Relaxed surfaces of IrAuSn2 (P-3m1)

Miller indices refer to the conventional cell with roughly a = 4.2 Å, c = 5.5 Å. A slab's termination, or an adsorbate's site, needn't be the most stable one. Unless it was free, the lattice is the bulk crystal's, which may come from another functional.

A (10-10) slab (2 Au, 2 Ir and 4 Sn atoms), relaxed in RPBE:
8
Lattice="4.2778 0 0 0 5.5835 0 0 0 20.4945" pbc="T T F"
Sn 0 4.249 7.273
Au 2.139 2.572 8.454
Ir 2.139 5.316 8.52
Sn 0 1.108 9.465
Sn 2.139 4.476 11.03
Ir 0 0.268 11.975
Au 0 3.011 12.04
Sn 2.139 1.334 13.221

A (10-10) slab with CO added as an adsorbate (4 Au, 1 C, 4 Ir, 1 O and 8 Sn atoms), relaxed in RPBE with the first 8 atoms held:
18
Lattice="4.2778 5.5835 0 -4.2778 5.5835 0 0 0 20.4945" pbc="T T F"
Sn 0 4.249 6.023
Sn 0 9.833 6.023
Au -2.139 8.156 7.204
Au 2.139 8.156 7.204
Ir -2.139 5.316 7.27
Ir 2.139 5.316 7.27
Sn 0 1.108 8.215
Sn 0 6.691 8.215
Sn -2.115 4.536 9.792
Sn 2.115 4.536 9.792
Au 0 8.572 10.524
Ir 0 5.866 10.743
Au 0.001 3.034 10.856
Ir 0 0.242 11.017
Sn -2.034 7.151 12.023
Sn 2.035 7.152 12.023
C 0 10.705 12.749
O 0 10.29 13.841
